Relaxed structures from a DFT study of an adlayer of PhEt on Mo(110)

They can include metastable forms and reference structures, such as a clean host or a free molecule. Learned potentials proposed many of the starting structures, and made any amorphous part.

A slab (C48H60Mo100), relaxed in rev-vdW-DF2 with the first 50 atoms held:
208
Lattice="13.6343 0 0 -4.5448 12.8545 0 0 0 27.5" pbc="T T F"
Mo 0 0 6
Mo 2.727 0 6
Mo 5.454 0 6
Mo 8.181 0 6
Mo 10.907 0 6
Mo -0.909 2.571 6
Mo 1.818 2.571 6
Mo 4.545 2.571 6
Mo 7.272 2.571 6
Mo 9.998 2.571 6
Mo -1.818 5.142 6
Mo 0.909 5.142 6
Mo 3.636 5.142 6
Mo 6.363 5.142 6
Mo 9.089 5.142 6
Mo -2.727 7.713 6
Mo 0 7.713 6
Mo 2.727 7.713 6
Mo 5.454 7.713 6
Mo 8.181 7.713 6
Mo -3.636 10.284 6
Mo -0.909 10.284 6
Mo 1.818 10.284 6
Mo 4.545 10.284 6
Mo 7.272 10.284 6
Mo 0.909 1.286 8.226
Mo 3.636 1.286 8.226
Mo 6.363 1.286 8.226
Mo 9.089 1.286 8.226
Mo 11.816 1.286 8.226
Mo 0 3.856 8.226
Mo 2.727 3.856 8.226
Mo 5.454 3.856 8.226
Mo 8.181 3.856 8.226
Mo 10.907 3.856 8.226
Mo -0.909 6.427 8.226
Mo 1.818 6.427 8.226
Mo 4.545 6.427 8.226
Mo 7.272 6.427 8.226
Mo 9.999 6.427 8.226
Mo -1.818 8.998 8.226
Mo 0.909 8.998 8.226
Mo 3.636 8.998 8.226
Mo 6.363 8.998 8.226
Mo 9.089 8.998 8.226
Mo -2.727 11.569 8.226
Mo 0 11.569 8.226
Mo 2.727 11.569 8.226
Mo 5.454 11.569 8.226
Mo 8.181 11.569 8.226
Mo 1.831 2.559 10.4
Mo 10.011 2.581 10.408
Mo 0.9 5.14 10.449
Mo 3.657 5.149 10.431
Mo -1.823 5.158 10.429
Mo -0.027 7.705 10.41
Mo -3.637 10.291 10.446
Mo 1.814 10.295 10.432
Mo 7.243 10.255 10.448
Mo -4.534 12.844 10.428
Mo 2.756 0 10.464
Mo 5.474 0.001 10.463
Mo 8.178 0.014 10.459
Mo 10.906 0.009 10.465
Mo 4.55 2.561 10.482
Mo 7.274 2.592 10.491
Mo 12.723 2.567 10.464
Mo 9.085 5.137 10.472
Mo 6.352 5.16 10.456
Mo 2.735 7.705 10.463
Mo 5.468 7.705 10.456
Mo 8.194 7.712 10.489
Mo 10.899 7.719 10.475
Mo -0.908 10.269 10.463
Mo 4.529 10.293 10.483
Mo 0.024 3.803 12.54
Mo 1.772 6.405 12.546
Mo 0.9 1.197 12.62
Mo 3.687 1.303 12.608
Mo 6.423 1.281 12.64
Mo 9.141 1.29 12.617
Mo 11.867 1.295 12.613
Mo 2.684 3.814 12.603
Mo 10.908 3.844 12.634
Mo 8.167 3.916 12.588
Mo 7.303 6.516 12.627
Mo 0.891 8.926 12.591
Mo 3.644 8.939 12.591
Mo -1.821 9.012 12.594
Mo -2.677 11.584 12.614
Mo 8.14 11.589 12.564
Mo -0.921 6.385 12.701
Mo 4.519 6.361 12.736
Mo 10.022 6.439 12.748
Mo 6.271 9.061 12.683
Mo 9.068 9.074 12.682
Mo 2.6 11.466 12.687
Mo -0.066 11.577 12.75
Mo 5.426 11.609 12.666
Mo 5.508 3.865 12.761
C 13.27 0.107 14.406
H 4.306 11.92 14.364
H 6.967 0.704 14.48
C 8.038 1.136 14.539
C -1.209 4.523 14.486
C 7.523 8.245 14.494
C 2.234 9.561 14.533
C -0.218 9.674 14.485
H -3.13 11.688 14.534
H 8.121 11.963 14.513
C 9.144 0.134 14.649
C 3.699 3.137 14.614
C 9.992 4.804 14.636
C 2.785 5.423 14.553
H 7.634 7.098 14.57
C -3.439 12.806 14.553
H -0.363 3.842 14.738
H 9.718 8.548 14.685
C 0.968 8.838 14.711
H -1.199 9.195 14.718
C 11.117 3.904 14.756
C 2.539 3.993 14.755
H 1.916 6.067 14.804
H 3.133 8.963 14.81
H 3.566 2.082 14.916
C 5.026 3.691 14.938
C 8.722 8.981 14.929
C -0.177 11.083 14.946
H 9.02 4.404 14.954
C -1.005 5.898 14.987
C 4.076 5.987 14.978
C 10.179 6.226 14.98
H 5.397 8.13 14.998
C 2.282 10.949 15.032
H 11.586 1.274 15.145
C 6.291 8.736 15.135
C 12.666 1.136 15.228
C 5.151 5.089 15.23
H 1.65 3.637 15.276
C -2.132 6.662 15.339
H 0.921 7.935 15.321
H 7.415 3.037 15.389
H 11.019 3.025 15.389
C 1.078 11.614 15.353
C 8.102 2.203 15.523
H 5.687 3.012 15.477
H -0.062 6.12 15.493
H 9.356 6.683 15.537
H -1.07 11.454 15.452
H 4.049 6.919 15.552
H 3.156 11.24 15.617
C 1.746 0.613 15.671
H 7.231 5.101 15.823
C 9.903 0.112 15.876
H 2.789 0.367 15.884
H 5.015 0.736 15.978
C 8.688 9.913 15.971
H 6.062 12.142 16.009
C -0.276 1.799 16.22
C 6.261 5.491 16.173
H 6.353 6.585 16.211
H -2.575 8.623 16.191
C 6.306 9.604 16.238
H 9.624 10.39 16.279
C -1.992 7.717 16.414
C 1.083 12.748 16.35
H 6.647 0.28 16.488
C 1.093 1.508 16.489
H -0.94 8.024 16.506
H 4.191 9.384 16.53
C 8.912 2.172 16.622
C 7.507 10.211 16.645
H -0.795 2.545 16.83
C 9.787 1.064 16.86
C 5.071 9.738 17.09
H 8.889 3.003 17.336
H 4.886 10.799 17.329
H 2.875 2.084 17.535
H 7.523 10.877 17.511
H 5.97 3.869 17.623
C 5.984 4.969 17.593
C 1.782 2.136 17.673
H 1.526 3.21 17.725
H 10.096 6.904 17.739
H -0.485 11.933 17.66
C 0.556 12.286 17.719
C -2.467 7.155 17.765
H 11.383 0.27 18.05
H 5.008 5.327 17.959
H -1.91 6.242 18.026
H 1.169 11.46 18.111
C 10.535 0.965 18.162
H 5.34 7.872 18.198
H 6.76 5.319 18.29
H 5.139 0.26 18.442
H 10.97 1.949 18.414
C 5.188 8.943 18.4
H -2.31 7.895 18.563
H 1.685 0.399 18.988
C 1.397 1.462 18.997
H 4.274 9.051 19.003
H 6.039 9.294 19.002
H 4.669 12.367 19.119
H 0.309 1.51 19.161
C 9.631 0.511 19.319
H 8.785 1.203 19.452
H 1.892 1.946 19.852
H 10.188 0.467 20.266

A slab (C48H60Mo100), relaxed in rev-vdW-DF2 with the first 50 atoms held:
208
Lattice="13.6343 0 0 -4.5448 12.8545 0 0 0 27.5" pbc="T T F"
Mo 0 0 6
Mo 2.727 0 6
Mo 5.454 0 6
Mo 8.181 0 6
Mo 10.907 0 6
Mo -0.909 2.571 6
Mo 1.818 2.571 6
Mo 4.545 2.571 6
Mo 7.272 2.571 6
Mo 9.998 2.571 6
Mo -1.818 5.142 6
Mo 0.909 5.142 6
Mo 3.636 5.142 6
Mo 6.363 5.142 6
Mo 9.089 5.142 6
Mo -2.727 7.713 6
Mo 0 7.713 6
Mo 2.727 7.713 6
Mo 5.454 7.713 6
Mo 8.181 7.713 6
Mo -3.636 10.284 6
Mo -0.909 10.284 6
Mo 1.818 10.284 6
Mo 4.545 10.284 6
Mo 7.272 10.284 6
Mo 0.909 1.286 8.226
Mo 3.636 1.286 8.226
Mo 6.363 1.286 8.226
Mo 9.089 1.286 8.226
Mo 11.816 1.286 8.226
Mo 0 3.856 8.226
Mo 2.727 3.856 8.226
Mo 5.454 3.856 8.226
Mo 8.181 3.856 8.226
Mo 10.907 3.856 8.226
Mo -0.909 6.427 8.226
Mo 1.818 6.427 8.226
Mo 4.545 6.427 8.226
Mo 7.272 6.427 8.226
Mo 9.999 6.427 8.226
Mo -1.818 8.998 8.226
Mo 0.909 8.998 8.226
Mo 3.636 8.998 8.226
Mo 6.363 8.998 8.226
Mo 9.089 8.998 8.226
Mo -2.727 11.569 8.226
Mo 0 11.569 8.226
Mo 2.727 11.569 8.226
Mo 5.454 11.569 8.226
Mo 8.181 11.569 8.226
Mo 5.465 0.001 10.44
Mo 8.192 0.014 10.409
Mo 10.008 2.569 10.441
Mo 3.641 5.131 10.428
Mo 6.335 5.168 10.438
Mo 9.104 5.157 10.444
Mo 0.012 7.713 10.416
Mo 1.825 10.281 10.431
Mo 4.573 10.29 10.437
Mo 7.29 10.268 10.441
Mo 9.982 10.278 10.432
Mo 0.006 0.001 10.463
Mo 2.752 0.011 10.477
Mo -0.89 2.573 10.475
Mo 1.805 2.55 10.46
Mo 4.525 2.573 10.461
Mo 7.259 2.575 10.469
Mo 0.901 5.132 10.469
Mo 11.814 5.141 10.458
Mo -2.708 7.703 10.472
Mo 2.736 7.712 10.472
Mo 5.453 7.719 10.458
Mo 8.187 7.694 10.478
Mo -0.904 10.275 10.486
Mo 6.361 12.853 10.478
Mo 8.112 3.911 12.513
Mo 2.72 11.529 12.526
Mo 3.67 1.251 12.61
Mo 6.327 1.296 12.564
Mo 11.832 1.282 12.64
Mo 2.729 3.838 12.646
Mo -0.009 3.86 12.615
Mo -0.916 6.387 12.648
Mo 1.822 6.416 12.55
Mo 7.275 6.429 12.6
Mo -1.79 8.995 12.559
Mo 6.348 9.003 12.586
Mo 9.136 9.013 12.613
Mo 5.5 11.508 12.552
Mo -2.692 11.558 12.642
Mo 0.867 1.227 12.74
Mo 9.008 1.194 12.714
Mo 10.83 3.755 12.684
Mo 4.526 6.388 12.705
Mo 10.015 6.444 12.657
Mo 0.923 8.937 12.668
Mo 3.663 9.042 12.663
Mo 8.18 11.527 12.665
Mo 5.449 3.83 12.813
Mo 0.12 11.575 12.829
C 8.762 2.933 14.427
H 10.472 5.871 14.505
C 9.464 10.806 14.475
C 10.539 0.944 14.587
H 7.981 3.747 14.559
H -1.216 4.368 14.61
C -2.127 6.385 14.598
C 2.926 10.497 14.624
C 1.914 11.584 14.637
C -2.727 12.836 14.62
H 11.224 0.108 14.72
C 11.088 2.309 14.699
C 3.881 3.38 14.725
C 5.401 5.359 14.744
C 2.946 5.679 14.695
C 2.449 9.126 14.708
H 9.386 9.716 14.745
C -2.804 11.352 14.716
C 8.218 1.632 14.782
C 2.732 4.248 14.824
C -1.009 5.436 14.823
C 0.106 9.932 14.804
H 2.793 0.388 14.919
C 9.177 0.602 14.911
C 10.107 3.374 14.86
C 4.266 6.243 14.887
C 1.053 8.864 14.886
C 5.258 3.894 14.962
H 2.087 6.312 14.977
C 0.498 11.334 14.988
H 7.176 1.535 15.101
H 3.743 2.355 15.102
H 6.357 5.765 15.109
H 3.135 8.373 15.103
H -0.896 9.655 15.131
H 3.868 10.707 15.14
C 8.367 11.585 15.086
H 2.281 12.505 15.094
C 0.685 0.748 15.17
H 12.026 2.419 15.254
H 1.821 3.865 15.283
H 0.724 7.906 15.282
H 4.409 12.479 15.339
H 4.418 7.181 15.422
H 10.584 8.174 15.44
H -2.187 10.828 15.447
C -2.208 7.485 15.546
C 13.205 0.008 15.628
H 7.564 11.005 15.553
H 0.928 1.677 15.7
H 8.38 7.14 15.714
H 6.411 8.621 15.672
C -0.185 5.616 15.989
H 4.794 0.297 16.112
H 9.344 4.969 16.085
C 5.894 3.387 16.247
C 10.079 4.148 16.176
H 0.546 4.839 16.227
C 0.048 12.072 16.242
H 5.82 2.286 16.29
H 6.964 3.645 16.275
H 11.049 4.613 16.399
H -1.033 11.975 16.412
C -1.37 7.613 16.618
C 6.927 8.44 16.626
C 8.04 7.599 16.65
H 5.105 10.352 16.769
H 11.439 0.163 16.879
C 12.508 0.432 16.895
C -0.329 6.66 16.869
H 12.573 1.524 17.032
H 8.721 2.769 17.231
H -1.509 8.449 17.312
C 9.693 3.264 17.373
H 1.868 11.709 17.403
H 10.444 2.477 17.54
H 4.141 3.737 17.51
C 5.216 3.976 17.492
H 5.318 5.072 17.515
H 3.844 8.26 17.48
C 0.78 11.564 17.493
H 0.596 10.488 17.642
C 8.718 7.367 17.848
C 6.472 9.066 17.794
C 5.232 9.922 17.777
H 9.596 6.718 17.865
H 1.392 6.109 18.017
H 8.553 11.498 18.012
C 0.531 6.793 18.097
H 0.947 7.817 18.14
H 3.072 9.744 18.092
C 8.631 12.592 18.098
H 0.608 0 18.16
C 3.976 9.122 18.154
H 9.63 3.872 18.29
H 5.672 3.574 18.41
H 0.44 12.098 18.394
H 5.35 10.77 18.472
H 12.69 0.045 19.036
C 8.279 7.99 19.018
C 7.166 8.832 18.988
H 4.059 8.729 19.179
H -0.627 5.478 19.394
C -0.24 6.508 19.393
H -1.1 7.187 19.502
H 6.83 9.321 19.907
H 8.808 7.822 19.958
H 0.404 6.636 20.275

A slab (C48H60Mo100), relaxed in rev-vdW-DF2 with the first 50 atoms held:
208
Lattice="13.6343 0 0 -4.5448 12.8545 0 0 0 27.5" pbc="T T F"
Mo 0 0 6
Mo 2.727 0 6
Mo 5.454 0 6
Mo 8.181 0 6
Mo 10.907 0 6
Mo -0.909 2.571 6
Mo 1.818 2.571 6
Mo 4.545 2.571 6
Mo 7.272 2.571 6
Mo 9.998 2.571 6
Mo -1.818 5.142 6
Mo 0.909 5.142 6
Mo 3.636 5.142 6
Mo 6.363 5.142 6
Mo 9.089 5.142 6
Mo -2.727 7.713 6
Mo 0 7.713 6
Mo 2.727 7.713 6
Mo 5.454 7.713 6
Mo 8.181 7.713 6
Mo -3.636 10.284 6
Mo -0.909 10.284 6
Mo 1.818 10.284 6
Mo 4.545 10.284 6
Mo 7.272 10.284 6
Mo 0.909 1.286 8.226
Mo 3.636 1.286 8.226
Mo 6.363 1.286 8.226
Mo 9.089 1.286 8.226
Mo 11.816 1.286 8.226
Mo 0 3.856 8.226
Mo 2.727 3.856 8.226
Mo 5.454 3.856 8.226
Mo 8.181 3.856 8.226
Mo 10.907 3.856 8.226
Mo -0.909 6.427 8.226
Mo 1.818 6.427 8.226
Mo 4.545 6.427 8.226
Mo 7.272 6.427 8.226
Mo 9.999 6.427 8.226
Mo -1.818 8.998 8.226
Mo 0.909 8.998 8.226
Mo 3.636 8.998 8.226
Mo 6.363 8.998 8.226
Mo 9.089 8.998 8.226
Mo -2.727 11.569 8.226
Mo 0 11.569 8.226
Mo 2.727 11.569 8.226
Mo 5.454 11.569 8.226
Mo 8.181 11.569 8.226
Mo 1.831 2.559 10.4
Mo 10.011 2.581 10.408
Mo 0.9 5.14 10.449
Mo 3.657 5.148 10.431
Mo -1.823 5.158 10.429
Mo -0.027 7.705 10.411
Mo -3.637 10.291 10.446
Mo 1.814 10.295 10.432
Mo 7.243 10.255 10.448
Mo -4.534 12.843 10.428
Mo 2.755 0 10.463
Mo 5.474 0.001 10.463
Mo 8.178 0.013 10.459
Mo 10.906 0.009 10.465
Mo 4.55 2.561 10.482
Mo 7.274 2.592 10.49
Mo 12.723 2.567 10.464
Mo 9.085 5.136 10.472
Mo 6.352 5.16 10.456
Mo 2.735 7.704 10.463
Mo 5.468 7.705 10.456
Mo 8.194 7.712 10.489
Mo 10.899 7.719 10.475
Mo -0.908 10.269 10.463
Mo 4.529 10.292 10.483
Mo 0.025 3.803 12.54
Mo 1.773 6.405 12.547
Mo 0.9 1.197 12.62
Mo 3.687 1.303 12.608
Mo 6.423 1.28 12.639
Mo 9.142 1.289 12.617
Mo 11.867 1.295 12.613
Mo 2.684 3.814 12.602
Mo 10.909 3.844 12.634
Mo 8.168 3.915 12.587
Mo 7.303 6.516 12.626
Mo 0.891 8.925 12.59
Mo 3.643 8.939 12.592
Mo -1.821 9.012 12.594
Mo -2.679 11.584 12.614
Mo 8.139 11.589 12.564
Mo -0.921 6.384 12.701
Mo 4.519 6.361 12.736
Mo 10.023 6.438 12.748
Mo 6.271 9.061 12.684
Mo 9.068 9.073 12.682
Mo 2.599 11.466 12.686
Mo -0.067 11.576 12.749
Mo 5.426 11.608 12.666
Mo 5.508 3.864 12.76
C 13.267 0.106 14.408
H 4.303 11.917 14.361
H 6.966 0.704 14.479
C 8.038 1.134 14.537
C -1.207 4.521 14.487
C 7.524 8.244 14.495
C 2.232 9.562 14.535
C -0.22 9.673 14.483
H -3.134 11.686 14.533
H 8.119 11.962 14.514
C 9.143 0.131 14.648
C 3.7 3.135 14.612
C 9.994 4.803 14.637
C 2.791 5.424 14.554
H 7.634 7.097 14.569
C -3.441 12.805 14.551
H -0.361 3.841 14.74
H 9.719 8.546 14.682
C 0.967 8.838 14.711
H -1.2 9.193 14.716
C 11.119 3.903 14.757
C 2.542 3.994 14.754
H 1.925 6.07 14.806
H 3.131 8.964 14.814
H 3.565 2.081 14.914
C 5.029 3.687 14.936
C 8.724 8.979 14.929
C -0.182 11.082 14.945
H 9.023 4.401 14.954
C -1.003 5.897 14.988
C 4.084 5.984 14.98
C 10.181 6.225 14.98
H 5.396 8.136 14.997
C 2.278 10.951 15.031
C 6.293 8.738 15.134
C 12.664 1.132 15.234
H 11.584 1.268 15.155
C 5.157 5.083 15.23
H 1.653 3.641 15.277
C -2.13 6.661 15.34
H 0.92 7.934 15.321
H 7.42 3.037 15.385
H 11.022 3.023 15.389
C 1.073 11.615 15.351
C 8.104 2.202 15.52
H 5.689 3.004 15.472
H -0.059 6.12 15.493
H 9.358 6.682 15.537
H -1.076 11.451 15.451
H 4.06 6.917 15.553
H 3.151 11.246 15.615
C 1.746 0.614 15.667
H 7.245 5.109 15.796
C 9.897 0.105 15.878
H 2.79 0.369 15.876
H 5.015 0.741 15.968
C 8.692 9.907 15.974
H 6.053 12.132 16.012
C -0.275 1.796 16.224
C 6.275 5.483 16.165
H 6.356 6.577 16.216
H -2.573 8.622 16.19
C 6.31 9.604 16.239
H 9.63 10.382 16.283
C 1.077 12.752 16.346
C -1.99 7.716 16.414
H 6.643 0.28 16.486
C 1.095 1.507 16.488
H -0.938 8.023 16.506
H 4.184 9.47 16.502
C 8.913 2.168 16.621
C 7.512 10.204 16.65
H -0.793 2.54 16.836
C 9.783 1.058 16.861
C 5.075 9.738 17.091
H 8.892 3 17.334
H 4.943 10.786 17.407
H 2.88 2.085 17.528
H 7.529 10.868 17.518
H 6.034 3.837 17.598
C 6.025 4.937 17.581
C 1.787 2.134 17.671
H 1.529 3.207 17.725
H 10.097 6.904 17.738
H -0.503 11.954 17.651
C 0.541 12.296 17.713
C -2.466 7.155 17.765
H 5.048 5.27 17.965
H -1.909 6.242 18.026
H 11.357 0.241 18.064
H 5.233 7.783 18.06
H 1.145 11.465 18.108
C 10.525 0.956 18.166
H 6.804 5.294 18.274
C 5.139 8.843 18.339
H 5.13 0.27 18.436
H 10.983 1.933 18.408
H -2.31 7.896 18.563
H 4.228 8.956 18.945
H 1.699 0.395 18.984
C 1.408 1.456 18.995
H 6.004 9.103 18.966
H 4.62 12.403 19.134
H 0.321 1.501 19.162
C 9.608 0.538 19.325
H 8.779 1.252 19.448
H 1.905 1.941 19.849
H 10.161 0.49 20.274
